Relaxed point defects in BeZnSi2As4 (I-4)

Each is one defect in a periodic cell, named by the atoms that it adds and removes. Nearby atoms may have rearranged, and its site needn't be the most stable one. Unless it was free, the lattice is the bulk crystal's, which may come from another functional.

B in place of one Si atom (As24BBe6Si11Zn6, charge +1), loosely relaxed in r2SCAN:
48
Lattice="2.7319 -8.1958 -5.4053 2.7319 8.1958 -5.4053 8.1958 -2.7319 5.4053" pbc="T T T"
Zn 5.542 -2.764 -8.082
Si 8.113 -0.092 -8.132
Zn 5.394 2.739 -8.148
As 4.62 -0.86 -6.821
As 6.437 0.98 -6.786
As 6.933 -4.117 -6.657
As 9.439 -1.407 -6.725
As 4 4.065 -6.715
Si 5.472 -5.502 -5.414
Be 8.17 -2.684 -5.348
Be 2.79 2.704 -5.335
B 5.464 0.009 -5.119
As 12.273 -1.37 -4.224
As 6.754 -1.321 -4.151
As 4.074 6.833 -4.197
As 6.793 -6.922 -4.063
As 4.141 -4.065 -4.084
As 9.611 -3.987 -4.061
As 4.203 1.341 -4.14
As 9.513 1.415 -4.117
As 6.787 4.033 -4.111
Zn 8.194 -5.438 -2.749
Si 5.47 -2.662 -2.713
Si 11.012 -2.616 -2.688
Zn 2.773 0.017 -2.721
Zn 8.164 -0.026 -2.677
Si 5.471 2.68 -2.675
Si 10.899 2.721 -2.699
Zn 8.182 5.46 -2.713
As 9.592 -6.829 -1.347
As 6.777 -4.076 -1.344
As 4.169 -1.343 -1.288
As 9.662 -1.323 -1.263
As 1.308 1.332 -1.311
As 9.608 4.105 -1.307
As 6.773 1.346 -1.237
Si 8.122 -8.183 -0.076
Si 2.73 -2.75 -0.067
Si 8.219 -2.727 -0.018
Be 5.456 -0.012 0.045
Si 8.208 2.741 0.034
Be 5.605 -5.234 0.164
Be 10.677 -5.801 0.275
As 9.569 -4.165 1.312
As 6.838 -1.319 1.299
As 9.591 1.311 1.348
Si 8.21 -0.018 2.71
Be 8.183 -2.739 5.372

B in place of one Si atom (As48BBe12Si23Zn12, charge -1), relaxed in r2SCAN:
96
Lattice="-8.1958 -8.1958 -5.4053 8.1958 -8.1958 -5.4053 5.4639 -5.4639 10.8106" pbc="T T T"
Zn -0.002 -13.668 -8.088
As 1.438 -15.025 -6.685
As -1.444 -12.305 -6.691
As 4 -12.317 -6.666
Si 5.452 -10.931 -5.399
Be -2.735 -8.201 -5.403
Be 2.727 -8.207 -5.406
Be 8.19 -8.198 -5.402
Si -0.017 -16.341 -5.344
Be -2.683 -13.674 -5.345
Be 2.677 -13.653 -5.341
Si 0.006 -10.99 -5.346
As 4.085 -14.963 -4.099
As 6.843 -12.355 -4.097
As -6.841 -9.495 -4.104
As -1.381 -9.498 -4.105
As 4.07 -9.508 -4.091
As -4.092 -6.9 -4.103
As 1.381 -6.897 -4.102
As 6.83 -6.907 -4.098
As -1.249 -14.83 -3.973
As 1.251 -12.491 -3.971
Zn 2.673 -16.347 -2.674
B 0.004 -13.665 -2.701
Si 5.458 -13.66 -2.7
Zn -2.672 -10.98 -2.667
Zn 2.681 -10.986 -2.732
Zn 8.19 -10.912 -2.673
Si -5.462 -8.205 -2.693
Si 0.001 -8.205 -2.705
Si 5.452 -8.205 -2.682
Zn -2.747 -5.464 -2.676
Zn 2.755 -5.46 -2.701
As 1.171 -14.914 -1.43
As -1.166 -12.417 -1.432
As 4.146 -17.741 -1.313
As 6.76 -15.049 -1.302
As 4.161 -12.282 -1.296
As -4.15 -9.593 -1.303
As 1.298 -9.579 -1.301
As 6.763 -9.548 -1.254
As -1.297 -6.828 -1.29
As 4.185 -6.808 -1.268
As 1.299 -4.113 -1.3
Be 0.014 -16.346 -0.061
Si -2.675 -13.653 -0.067
Si 2.674 -13.675 -0.066
Be -0.011 -10.985 -0.058
Be 5.45 -16.397 -0.004
Si 8.192 -13.674 0.002
Be -5.461 -10.929 0.002
Be 5.458 -10.93 0.01
Si -2.738 -8.204 0.002
Si 2.729 -8.2 -0.011
Be 0 -5.464 0.005
Si 2.731 -2.743 0.003
As 1.347 -17.671 1.269
As 6.809 -17.693 1.302
As 4.071 -15.094 1.265
As 9.565 -15.111 1.309
As -4.079 -12.237 1.26
As 1.364 -12.219 1.287
As 6.815 -12.238 1.308
As -1.346 -9.659 1.263
As 4.121 -9.607 1.305
As 9.569 -9.633 1.299
As 1.359 -6.765 1.299
As 4.113 -4.166 1.309
Si 2.729 -16.399 2.695
Si 8.182 -16.401 2.722
Zn 0.001 -13.657 2.688
Zn 5.442 -13.688 2.697
Zn 10.946 -13.659 2.681
Si -2.74 -10.925 2.682
Si 2.74 -10.923 2.696
Si 8.199 -10.934 2.704
Zn -0.006 -8.217 2.683
Zn 5.512 -8.137 2.672
Si 2.736 -5.47 2.708
As 1.427 -15.021 4.107
As 6.872 -15.043 4.135
As -1.447 -12.304 4.103
As 4.025 -12.308 4.11
As 9.501 -12.317 4.105
As 1.43 -9.558 4.11
As 6.892 -9.552 4.102
As 4.031 -6.85 4.114
As 1.432 -4.097 4.118
Si -0.01 -10.934 5.404
Si 5.465 -10.932 5.402
Si 10.927 -10.93 5.403
Be 2.731 -8.202 5.408
As 4.081 -9.503 6.713
As 6.844 -6.905 6.688
Si 5.467 -8.196 8.101
As 4.161 -6.827 9.515

Li in place of one Be atom (As48Be11LiSi24Zn12, charge -1), relaxed in r2SCAN:
96
Lattice="-8.1958 -8.1958 -5.4053 8.1958 -8.1958 -5.4053 5.4639 -5.4639 10.8106" pbc="T T T"
Zn -0.004 -13.659 -8.113
As 1.427 -15.044 -6.723
As 3.986 -12.357 -6.701
As -1.428 -12.302 -6.696
Be 2.7 -13.694 -5.408
Si -5.422 -10.957 -5.374
Si 5.433 -10.971 -5.445
Si -0.006 -10.924 -5.404
Be -2.73 -8.195 -5.403
Be 2.738 -8.202 -5.408
Li 8.194 -8.196 -5.398
As -1.355 -14.974 -4.111
As 4.088 -14.955 -4.107
As 1.377 -12.362 -4.11
As 6.835 -12.36 -4.113
As -6.748 -9.563 -4.062
As -1.371 -9.485 -4.099
As 4.095 -9.501 -4.121
As -4.09 -6.899 -4.119
As 1.386 -6.901 -4.113
As 6.746 -6.831 -4.06
Zn 2.741 -16.4 -2.699
Si 0.003 -13.658 -2.703
Si 5.469 -13.658 -2.71
Zn -2.725 -10.932 -2.695
Zn 2.737 -10.918 -2.709
Zn 8.21 -10.936 -2.703
Si -5.433 -8.228 -2.699
Si 0.003 -8.184 -2.699
Si 5.434 -8.172 -2.697
Zn -2.738 -5.463 -2.72
Zn 2.729 -5.453 -2.696
As 4.16 -17.754 -1.286
As 1.299 -15.036 -1.299
As 6.753 -15.039 -1.294
As -1.29 -12.285 -1.287
As 4.167 -12.285 -1.304
As -4.133 -9.563 -1.273
As 1.295 -9.569 -1.292
As 6.754 -9.571 -1.316
As -1.291 -6.796 -1.302
As 4.142 -6.826 -1.277
As 1.307 -4.105 -1.28
Be 5.462 -16.401 -0.001
Si 2.74 -13.66 -0.006
Si 8.2 -13.677 -0.004
Si -2.732 -13.648 0.014
Be -5.446 -10.928 0.007
Be 0.004 -10.923 0.007
Be 5.465 -10.922 -0.011
Si -2.711 -8.177 -0.003
Si 2.718 -8.192 0.013
Si 8.2 -8.217 -0.017
Be 0.006 -5.453 0.005
Be 5.486 -5.493 -0.003
As 6.827 -17.692 1.288
As 1.315 -17.644 1.297
As 4.108 -15.103 1.293
As 9.568 -15.097 1.303
As -4.094 -12.211 1.317
As 1.368 -12.226 1.292
As 6.823 -12.225 1.285
As -1.345 -9.6 1.289
As 4.109 -9.631 1.295
As 9.577 -9.637 1.295
As 1.349 -6.755 1.313
As 4.155 -4.208 1.3
Si 2.724 -16.389 2.707
Si 8.193 -16.408 2.705
Zn 0.012 -13.653 2.706
Zn 5.469 -13.667 2.688
Zn 10.929 -13.665 2.704
Si -2.698 -10.9 2.7
Si 2.741 -10.928 2.706
Si 8.201 -10.936 2.7
Zn 0.01 -8.196 2.721
Zn 5.467 -8.196 2.702
Si 2.743 -5.465 2.707
As 1.438 -15.019 4.121
As 6.897 -15.017 4.107
As 4.037 -12.321 4.099
As 9.493 -12.3 4.115
As -1.363 -12.22 4.061
As 6.901 -9.556 4.105
As 1.486 -9.516 4.118
As 4.045 -6.831 4.118
As 1.439 -4.094 4.123
Si 0.03 -10.899 5.369
Si 5.467 -10.946 5.389
Si 10.887 -10.9 5.436
Be 2.763 -8.177 5.419
Be 8.168 -8.167 5.408
As 4.105 -9.514 6.683
As 6.823 -6.889 6.721
Si 5.444 -8.223 8.107
As 4.097 -6.912 9.466

C in place of one As atom (As23Be6CSi12Zn6, charge -1), loosely relaxed in r2SCAN:
48
Lattice="2.7319 -8.1958 -5.4053 2.7319 8.1958 -5.4053 8.1958 -2.7319 5.4053" pbc="T T T"
Zn 5.448 -2.774 -8.16
Zn 5.459 2.721 -8.11
As 6.924 -4.133 -6.723
As 4.026 -1.383 -6.717
As 9.5 -1.4 -6.721
As 6.925 1.38 -6.712
As 4.055 4.095 -6.684
Si 5.462 -5.465 -5.415
Be 8.172 -2.719 -5.377
Si 5.475 -0.005 -5.396
Si 10.898 -0.009 -5.393
Be 8.216 2.725 -5.368
Be 2.775 2.724 -5.342
As 6.874 -6.904 -4.182
As 9.537 -4.086 -4.179
As 4.092 -4.033 -4.117
As 12.295 -1.452 -4.125
As 4.104 6.885 -4.124
As 6.866 -1.375 -4.042
As 4.194 1.431 -4.014
As 9.518 1.393 -4.046
As 6.848 3.963 -4.04
Si 5.499 -8.195 -2.731
Zn 8.178 -5.465 -2.718
Si 10.894 -2.753 -2.74
Si 5.466 -2.727 -2.697
Zn 2.755 -0.028 -2.694
Si 10.924 2.723 -2.699
Zn 7.925 0.241 -2.422
Si 5.677 2.55 -2.448
As 9.616 -6.826 -1.297
As 6.765 -4.112 -1.289
As 4.244 -1.322 -1.268
As 9.618 -1.313 -1.312
As 1.28 1.336 -1.307
C 6.745 1.536 -1.277
As 9.555 4.033 -1.313
Be 5.767 0.315 -0.274
Si 7.95 2.541 -0.232
Be 10.922 -5.466 0
Si 2.79 -2.745 0.036
Si 8.212 -2.712 -0.014
Be 10.886 5.411 -0.018
As 6.815 -1.227 1.202
As 9.48 1.31 1.208
As 9.565 -4.164 1.294
Zn 5.501 -2.708 2.635
Si 8.192 -0.008 2.684

C in place of one As atom (As23Be6CSi12Zn6, charge +1), loosely relaxed in r2SCAN:
48
Lattice="2.7319 -8.1958 -5.4053 2.7319 8.1958 -5.4053 8.1958 -2.7319 5.4053" pbc="T T T"
Zn 5.192 -2.558 -8.41
Si 8.19 -0.055 -8.061
As 4.033 -1.417 -6.658
As 9.518 -1.428 -6.701
As 6.904 1.369 -6.711
As 4.064 4.103 -6.721
As 7.395 -4.562 -6.383
Si 5.473 0.006 -5.42
Si 10.937 -0.029 -5.418
Be 2.775 2.792 -5.381
Si 5.451 -5.563 -5.347
Be 8.274 -2.715 -5.333
As 4.107 -4.03 -4.129
As 6.797 -1.464 -4.128
As 12.318 -1.457 -4.117
As 4.118 1.408 -4.093
As 9.567 1.445 -4.131
As 6.898 4.001 -4.147
As 4.134 6.867 -4.135
As 6.816 -6.949 -4.043
As 9.55 -4.006 -4.025
Zn 8.424 -0.248 -2.904
Zn 2.743 -5.475 -2.73
Zn 8.177 -5.473 -2.68
Si 5.45 -2.734 -2.679
Si 10.98 -2.747 -2.675
Zn 2.736 -0.034 -2.701
Si 5.679 2.543 -2.749
Si 10.9 2.739 -2.675
As 9.625 -6.825 -1.293
As 6.768 -4.1 -1.299
As 4.24 -1.285 -1.285
As 1.277 1.325 -1.325
As 9.503 4.062 -1.321
As 9.699 -1.371 -1.235
C 6.231 2.015 -1.007
Be 5.582 0.453 -0.189
Si 7.823 2.719 -0.165
Be 5.487 -5.469 -0.028
Be 10.891 -5.484 0.03
Si 2.795 -2.731 -0.03
Si 8.168 -2.706 0.007
Be 10.878 5.409 -0.024
As 9.392 1.308 1.141
As 6.78 -1.166 1.172
As 9.53 -4.157 1.307
Zn 5.5 -2.677 2.6
Si 8.172 -0.002 2.684

C in place of one As atom (As23Be6CSi12Zn6, atomic moments summing to 0.5 μB), loosely relaxed in r2SCAN:
48
Lattice="2.7319 -8.1958 -5.4053 2.7319 8.1958 -5.4053 8.1958 -2.7319 5.4053" pbc="T T T"
Zn 5.586 -2.71 -8.065
As 6.972 -4.136 -6.666
As 4.065 -1.411 -6.701
As 9.469 -1.344 -6.715
As 6.897 1.389 -6.731
As 4.02 4.123 -6.749
Si 5.399 -5.447 -5.429
Si 5.486 -0.007 -5.413
Si 10.863 0.022 -5.368
Be 2.752 2.734 -5.438
Be 8.225 -2.734 -5.34
As 9.588 -4.144 -4.157
As 12.286 -1.437 -4.15
As 4.103 1.436 -4.153
As 6.816 4.07 -4.218
As 6.793 -6.836 -4.149
As 4.047 -3.997 -4.132
As 4.076 6.923 -4.145
As 6.874 -1.361 -4.02
As 9.42 1.396 -4.018
Si 10.973 -2.806 -2.765
Zn 2.7 0.03 -2.77
Si 5.524 2.709 -2.762
Si 5.453 -8.171 -2.746
Zn 2.712 -5.467 -2.727
Zn 8.163 -5.438 -2.709
Si 5.444 -2.71 -2.724
Si 10.857 2.735 -2.731
Zn 8.033 5.312 -2.585
Zn 7.893 0.169 -2.285
As 9.704 -1.366 -1.4
As 4.156 -1.294 -1.357
As 9.586 -6.793 -1.28
As 6.748 -4.075 -1.306
As 1.239 1.298 -1.309
As 9.475 3.912 -1.251
C 7.038 0.784 -0.5
Be 5.383 0.283 -0.242
Si 2.709 -2.662 -0.07
Si 8.243 -2.668 -0.111
Be 5.471 -5.458 -0.013
Be 10.887 -5.427 0
Be 10.821 5.402 -0.025
Si 8.04 2.271 0.068
As 7.028 -0.863 0.922
As 9.493 -4.124 1.277
As 9.723 1.307 1.393
Si 8.255 0.065 2.733

Cu in place of one Zn atom (As48Be12CuSi24Zn11, charge -1), relaxed in r2SCAN:
96
Lattice="-8.1958 -8.1958 -5.4053 8.1958 -8.1958 -5.4053 5.4639 -5.4639 10.8106" pbc="T T T"
Be -0.012 -16.373 -10.791
As -1.308 -15.055 -9.471
Cu 0 -13.658 -8.107
As 1.394 -14.967 -6.74
As -1.395 -12.351 -6.739
As 4.02 -12.303 -6.704
Be 2.734 -19.12 -5.4
Si 0.022 -16.375 -5.43
Be 2.716 -13.671 -5.419
Be -2.714 -13.647 -5.419
Si -5.464 -10.919 -5.4
Si -0.024 -10.948 -5.427
Si 5.453 -10.928 -5.413
Be -2.742 -8.192 -5.397
Be 2.728 -8.205 -5.407
As -1.37 -14.957 -4.113
As 4.084 -14.953 -4.11
As 1.373 -12.36 -4.113
As 6.839 -12.356 -4.107
As -6.837 -9.481 -4.101
As -1.373 -9.488 -4.11
As 4.089 -9.491 -4.102
As -4.1 -6.896 -4.104
As 1.38 -6.897 -4.104
Zn 2.738 -16.398 -2.7
Si 0.002 -13.659 -2.709
Si 5.467 -13.663 -2.703
Zn -2.728 -10.923 -2.704
Zn 2.731 -10.932 -2.709
Zn 8.198 -10.919 -2.7
Si -5.48 -8.174 -2.678
Si -0.002 -8.195 -2.703
Si 5.485 -8.18 -2.725
Zn -2.74 -5.464 -2.703
Zn 2.746 -5.46 -2.701
As 4.164 -17.75 -1.288
As 1.297 -15.038 -1.297
As 6.76 -15.042 -1.29
As -1.298 -12.285 -1.296
As 4.164 -12.286 -1.296
As -4.167 -9.573 -1.298
As 1.298 -9.573 -1.295
As 6.761 -9.562 -1.297
As -1.299 -6.818 -1.294
As 4.176 -6.823 -1.298
As 1.301 -4.107 -1.293
Be 0.007 -16.397 0.005
Be 5.476 -16.407 0.018
Si 2.734 -13.668 0.003
Si 8.196 -13.664 0
Be -0.001 -10.926 0.003
Be 5.469 -10.923 -0.006
Si -2.737 -8.199 -0.001
Si 2.737 -8.194 -0.007
Be -0.001 -5.46 0.003
As 1.372 -17.687 1.299
As 6.774 -17.724 1.341
As 4.109 -15.1 1.303
As 9.573 -15.094 1.302
As -4.106 -12.222 1.302
As 1.358 -12.223 1.298
As 6.821 -12.221 1.297
As -1.355 -9.628 1.302
As 4.111 -9.63 1.297
As 9.568 -9.629 1.298
As 1.359 -6.758 1.298
As 4.115 -4.165 1.293
Si 2.751 -16.411 2.726
Si 8.177 -16.407 2.682
Zn 0.002 -13.655 2.712
Zn 5.473 -13.666 2.704
Zn 10.928 -13.659 2.708
Si -2.73 -10.927 2.713
Si 2.733 -10.925 2.705
Si 8.203 -10.932 2.704
Zn 0.007 -8.195 2.708
Zn 5.476 -8.193 2.7
Si 2.736 -5.457 2.701
As 1.436 -15.017 4.108
As 6.896 -15.029 4.11
As -1.432 -12.301 4.118
As 4.03 -12.309 4.11
As 9.491 -12.308 4.117
As 1.434 -9.555 4.114
As 6.9 -9.554 4.11
As 4.031 -6.841 4.108
As 1.434 -4.088 4.112
Si 10.946 -10.953 5.423
Si -0.021 -10.906 5.428
Si 5.463 -10.932 5.403
Be 2.73 -8.193 5.406
Si 5.464 -5.465 5.406
As 4.09 -9.491 6.705
As 6.844 -6.899 6.705
Si 5.463 -8.193 8.113
As 4.168 -6.816 9.523

Cu in place of one Zn atom (As48Be12CuSi24Zn11, charge +1, atomic moments summing to 1.2 μB), relaxed in r2SCAN:
96
Lattice="-8.1958 -8.1958 -5.4053 8.1958 -8.1958 -5.4053 5.4639 -5.4639 10.8106" pbc="T T T"
Cu -0.017 -13.656 -8.094
As 1.399 -15.011 -6.774
As -1.39 -12.299 -6.755
As 4.028 -12.305 -6.71
Be -2.712 -13.663 -5.432
Be 2.703 -13.642 -5.437
Si 0 -10.915 -5.408
Si 5.461 -10.929 -5.402
Be -8.185 -8.203 -5.407
As -1.371 -14.952 -4.122
As 4.061 -14.964 -4.132
As 1.375 -12.363 -4.118
As 6.834 -12.371 -4.11
As -6.838 -9.514 -4.122
As -1.382 -9.487 -4.112
As 4.092 -9.482 -4.119
As -4.089 -6.903 -4.11
As 1.375 -6.893 -4.11
As 6.896 -6.9 -4.082
Zn 2.726 -16.392 -2.707
Si 0.002 -13.662 -2.704
Si 5.442 -13.665 -2.716
Zn -2.728 -10.932 -2.71
Zn 2.737 -10.922 -2.704
Zn 8.196 -10.934 -2.71
Si -5.467 -8.211 -2.718
Si 0 -8.195 -2.708
Si 5.478 -8.198 -2.691
Zn -2.73 -5.466 -2.708
Zn 2.736 -5.465 -2.709
As 4.164 -17.751 -1.301
As 1.299 -15.039 -1.298
As 6.752 -15.047 -1.299
As -1.299 -12.287 -1.3
As 4.165 -12.286 -1.3
As -4.17 -9.586 -1.302
As 1.3 -9.571 -1.302
As 6.762 -9.586 -1.295
As -1.301 -6.821 -1.3
As 4.171 -6.821 -1.302
As 1.295 -4.115 -1.306
Si 2.752 -19.121 0.024
Be 5.433 -16.393 0.005
Si 2.725 -13.655 -0.006
Si 8.189 -13.66 -0.009
Be -0.005 -10.925 -0.008
Be 5.463 -10.931 0.002
Si -2.743 -8.199 -0.014
Si 2.732 -8.2 -0.001
Si 8.192 -8.196 -0.014
Be -0.005 -5.465 -0.006
Si 2.737 -2.741 -0.02
As 1.36 -17.685 1.297
As 6.774 -17.706 1.332
As 4.107 -15.082 1.293
As 9.559 -15.108 1.282
As -4.115 -12.228 1.29
As 1.351 -12.219 1.287
As 6.823 -12.227 1.298
As -1.36 -9.628 1.287
As 4.109 -9.633 1.296
As 9.579 -9.629 1.286
As 1.356 -6.756 1.291
As 4.122 -4.167 1.277
Si 2.731 -16.378 2.699
Si 8.179 -16.387 2.717
Zn -0.001 -13.656 2.694
Zn 5.465 -13.654 2.7
Zn 10.922 -13.662 2.699
Si -2.733 -10.929 2.696
Si 2.721 -10.929 2.702
Si 8.205 -10.923 2.699
Zn -0.004 -8.197 2.696
Zn 5.467 -8.198 2.697
Si 2.742 -5.468 2.693
As 1.432 -15.005 4.105
As 6.901 -15 4.117
As -1.438 -12.309 4.107
As 4.029 -12.3 4.105
As 9.508 -12.301 4.112
As 6.901 -9.553 4.102
As 1.418 -9.55 4.111
As 4.032 -6.844 4.105
As 1.434 -4.091 4.1
Be 2.732 -13.653 5.397
Be 8.201 -13.638 5.409
Si -0.022 -10.936 5.422
Si 5.462 -10.925 5.402
Be 2.728 -8.204 5.4
Be 8.195 -8.197 5.399
Si 5.462 -5.467 5.402
Be 2.728 -2.734 5.398
As 4.084 -9.491 6.698
As 6.844 -6.899 6.696
Si 5.465 -8.195 8.101
As 4.158 -6.824 9.51

Cu in place of one Zn atom (As48Be12CuSi24Zn11, atomic moments summing to 0.6 μB), relaxed in r2SCAN:
96
Lattice="-8.1958 -8.1958 -5.4053 8.1958 -8.1958 -5.4053 5.4639 -5.4639 10.8106" pbc="T T T"
Be 0.008 -16.379 -10.801
Cu 0 -13.627 -8.127
As 1.384 -15.011 -6.79
As -1.415 -12.336 -6.749
As 4.026 -12.293 -6.721
Be 2.692 -13.647 -5.46
Be -2.72 -13.643 -5.426
Si -0.016 -10.934 -5.437
Si 5.461 -10.925 -5.412
As -1.372 -14.954 -4.123
As 4.059 -14.957 -4.143
As 1.37 -12.36 -4.126
As 6.839 -12.362 -4.117
As -6.837 -9.505 -4.123
As -1.376 -9.491 -4.122
As 4.085 -9.49 -4.113
As -4.084 -6.898 -4.12
As 1.374 -6.893 -4.114
As 6.887 -6.907 -4.044
Zn 2.735 -16.392 -2.704
Si 0.001 -13.66 -2.713
Si 5.447 -13.657 -2.723
Zn -2.728 -10.926 -2.717
Zn 2.729 -10.932 -2.706
Zn 8.197 -10.927 -2.711
Si -5.465 -8.198 -2.725
Si -0.001 -8.198 -2.714
Si 5.468 -8.203 -2.693
Zn -2.734 -5.46 -2.714
Zn 2.735 -5.465 -2.708
As 4.175 -17.745 -1.295
As 1.298 -15.038 -1.301
As 6.753 -15.04 -1.31
As -1.297 -12.282 -1.306
As 4.167 -12.285 -1.299
As -4.171 -9.576 -1.309
As 1.296 -9.572 -1.303
As 6.753 -9.593 -1.296
As -1.3 -6.818 -1.308
As 4.167 -6.82 -1.297
As 1.295 -4.108 -1.307
Si 2.765 -19.12 0.032
Be 0.004 -16.394 -0.001
Be 5.467 -16.388 0.009
Si 2.727 -13.659 -0.005
Si 8.192 -13.656 -0.017
Be -0.002 -10.925 -0.007
Be 5.466 -10.934 0.01
Si -2.739 -8.198 -0.02
Si 2.728 -8.194 -0.009
Si 8.19 -8.197 -0.03
Be -0.002 -5.463 -0.01
Si 2.734 -2.735 -0.018
As 1.366 -17.685 1.304
As 6.8 -17.717 1.324
As 4.107 -15.091 1.297
As 9.574 -15.085 1.279
As -4.106 -12.219 1.286
As 1.355 -12.219 1.293
As 6.831 -12.228 1.304
As -1.358 -9.625 1.289
As 4.109 -9.626 1.29
As 9.578 -9.623 1.289
As 1.353 -6.756 1.29
As 4.112 -4.163 1.283
Si 2.739 -16.388 2.716
Si 8.189 -16.382 2.676
Zn 0 -13.656 2.698
Zn 5.468 -13.661 2.7
Zn 10.928 -13.654 2.692
Si -2.73 -10.926 2.699
Si 2.734 -10.924 2.694
Si 8.212 -10.922 2.706
Zn 0.004 -8.197 2.696
Zn 5.47 -8.192 2.691
Si 2.735 -5.459 2.688
As 1.431 -15.008 4.103
As 6.902 -15.018 4.1
As -1.43 -12.299 4.107
As 4.029 -12.302 4.099
As 9.513 -12.307 4.121
As 1.435 -9.552 4.102
As 6.901 -9.549 4.103
As 4.03 -6.839 4.096
As 1.434 -4.087 4.097
Be 2.733 -13.656 5.396
Be 8.193 -13.657 5.403
Si -0.006 -10.913 5.411
Si 5.461 -10.925 5.393
Be 2.732 -8.191 5.393
Si 5.462 -5.463 5.39
Be 2.728 -2.728 5.395
As 4.087 -9.484 6.695
As 6.841 -6.894 6.694
Si 5.464 -8.187 8.103
As 4.162 -6.807 9.513
